Relaxed structures from a DFT study of a free-standing (001) film of 2 cation layers cut from tetragonal (P42/nmc) Hf0.5Zr0.5O2; indexed on a 3.6 × 3.6 × 5.2 Å cell, Hf and Zr in alternate planes, with 2 H2O taken up on each face per 26 Å² cell

They can include metastable forms, forms that only their symmetry keeps from distorting, and reference structures, such as a clean host or a free molecule. Many lattices were held, and may come from another functional. Learned potentials proposed many of the starting structures, and made any amorphous part.

A film (8 H, 2 Hf, 12 O and 2 Zr atoms), relaxed in r2SCAN+rVV10:
24
Lattice="5.0628 0 0 0 5.0632 0 0 0 20.5" pbc="T T F"
H 3.391 1.417 7.009
H 1.606 3.38 7.02
H 4.106 4.032 6.993
H 0.917 0.813 7.148
O 3.585 3.37 7.474
O 1.05 3.993 7.522
O 3.932 0.858 7.583
O 1.401 1.425 7.725
Hf 4.953 2.451 8.761
Zr 2.503 4.88 8.845
O 1.239 3.356 10.039
O 3.784 3.799 10.056
O 4.09 1.255 10.155
O 1.58 0.798 10.321
Zr 2.635 2.334 11.374
Hf 0.114 4.812 11.377
O 4.291 3.201 12.462
O 1.734 3.931 12.476
O 3.54 0.657 12.572
O 0.983 1.385 12.662
H 4.995 2.549 12.714
H 2.449 4.588 12.676
H 3.903 0.93 13.418
H 1.339 1.103 13.507

A film (8 H, 2 Hf, 12 O and 2 Zr atoms), relaxed in r2SCAN+rVV10:
24
Lattice="5.0628 0 0 0 5.0632 0 0 0 20.7" pbc="T T F"
H 1.223 1.31 7.031
H 1.249 3.827 7.025
H 2.805 2.412 7.716
H 4.786 4.94 7.736
O 0.93 0.891 7.844
O 1.564 3.404 7.827
O 3.455 1.715 7.978
O 4.14 4.228 7.977
Zr 2.563 0.033 9.08
Hf 5.027 2.567 9.08
O 1.248 1.483 10.299
O 1.257 4.013 10.283
O 3.809 1.046 10.399
O 3.801 3.579 10.415
Zr 2.495 2.496 11.617
Hf 0.031 5.025 11.619
O 1.602 0.815 12.72
O 0.917 3.365 12.721
O 4.128 1.638 12.852
O 3.492 4.189 12.87
H 2.253 0.118 12.981
H 0.272 2.653 12.962
H 3.835 1.221 13.667
H 3.805 3.769 13.675

A film (8 H, 2 Hf, 12 O and 2 Zr atoms), relaxed in r2SCAN+rVV10:
24
Lattice="5.0628 0 0 0 5.0632 0 0 0 20.6" pbc="T T F"
H 3.562 1.357 7.012
H 3.572 3.871 7.002
H 1.973 2.447 7.643
H 0.043 4.975 7.665
O 3.869 0.924 7.813
O 3.243 3.437 7.793
O 1.336 1.742 7.902
O 0.675 4.256 7.902
Zr 2.25 0.065 9.028
Hf 4.833 2.599 9.029
O 1 1.105 10.291
O 3.552 1.541 10.309
O 1 3.636 10.307
O 3.553 4.073 10.288
Hf 4.833 0.067 11.57
Zr 2.249 2.595 11.569
O 0.675 1.723 12.697
O 1.336 4.273 12.697
O 3.243 0.905 12.804
O 3.87 3.455 12.784
H 0.042 2.442 12.932
H 1.974 4.977 12.954
H 3.57 1.334 13.598
H 3.564 3.882 13.588

A film (8 H, 2 Hf, 12 O and 2 Zr atoms), relaxed in r2SCAN+rVV10:
24
Lattice="5.0628 0 0 0 5.0632 0 0 0 20.7" pbc="T T F"
H 1.043 1.515 7.008
H 3.581 1.285 7.058
H 2.477 2.854 7.791
H 5.022 4.926 7.773
O 3.91 0.994 7.912
O 1.36 1.75 7.883
O 3.205 3.491 8.004
O 0.666 4.268 7.98
Zr 2.291 0.06 9.108
Hf 4.817 2.664 9.115
O 1.011 1.175 10.305
O 3.562 1.575 10.393
O 1.057 3.69 10.38
O 3.617 4.121 10.417
Hf 4.901 0.142 11.646
Zr 2.317 2.666 11.656
O 0.735 1.802 12.756
O 1.403 4.356 12.767
O 3.311 0.981 12.893
O 3.933 3.526 12.887
H 0.098 2.518 13
H 2.044 5.054 13.034
H 3.639 1.412 13.687
H 3.634 3.957 13.692

A film (8 H, 2 Hf, 12 O and 2 Zr atoms), relaxed in r2SCAN+rVV10:
24
Lattice="5.0628 0 0 0 5.0632 0 0 0 20.7" pbc="T T F"
H 3.85 1.25 7.006
H 1.292 1.473 7.051
H 2.752 2.845 7.773
H 0.205 4.916 7.781
O 4.172 0.983 7.871
O 1.621 1.738 7.913
O 3.473 3.489 7.973
O 0.919 4.267 8.004
Zr 2.549 0.045 9.111
Hf 0.015 2.648 9.103
O 3.815 1.532 10.304
O 1.268 1.125 10.379
O 1.325 3.642 10.427
O 3.869 4.078 10.365
Zr 2.63 2.56 11.64
Hf 0.052 0.027 11.655
O 3.538 0.879 12.746
O 4.205 3.422 12.766
O 1.015 1.699 12.879
O 1.634 4.253 12.9
H 2.897 0.178 13.011
H 4.839 2.709 13.017
H 1.326 1.27 13.68
H 1.316 3.815 13.694

A film (8 H, 2 Hf, 12 O and 2 Zr atoms), relaxed in r2SCAN+rVV10:
24
Lattice="5.0628 0 0 0 5.0632 0 0 0 20.7" pbc="T T F"
H 3.959 3.473 6.994
H 1.411 3.736 6.994
H 5.043 0.055 7.752
H 2.51 2.14 7.759
O 3.643 3.234 7.868
O 1.093 4 7.861
O 4.334 0.712 7.965
O 1.787 1.496 7.964
Hf 0.179 2.322 9.081
Zr 2.708 4.935 9.084
O 1.431 3.436 10.308
O 3.981 3.826 10.302
O 1.431 0.904 10.392
O 3.981 1.294 10.398
Zr 2.708 2.403 11.616
Hf 0.179 4.854 11.619
O 4.334 3.243 12.736
O 1.786 4.027 12.736
O 3.643 0.702 12.832
O 1.093 1.469 12.839
H 5.043 2.587 12.948
H 2.509 4.672 12.941
H 3.959 0.941 13.706
H 1.411 1.204 13.706

A film (8 H, 2 Hf, 12 O and 2 Zr atoms), relaxed in r2SCAN+rVV10:
24
Lattice="5.0628 0 0 0 5.0632 0 0 0 20.7" pbc="T T F"
H 3.772 1.196 7.002
H 1.228 1.408 7.016
H 2.681 2.777 7.75
H 0.148 4.845 7.739
O 4.098 0.914 7.861
O 1.549 1.669 7.882
O 3.409 3.413 7.953
O 0.861 4.198 7.958
Hf 5.008 2.578 9.075
Zr 2.485 5.044 9.084
O 3.806 1.46 10.342
O 3.808 4.024 10.348
O 1.262 1.08 10.357
O 1.258 3.579 10.353
Zr 2.583 2.559 11.615
Hf 0.061 5.024 11.625
O 4.207 3.405 12.743
O 1.66 4.189 12.749
O 3.519 0.871 12.817
O 0.97 1.626 12.838
H 4.92 2.758 12.961
H 2.388 4.826 12.951
H 3.838 1.131 13.684
H 1.293 1.346 13.698
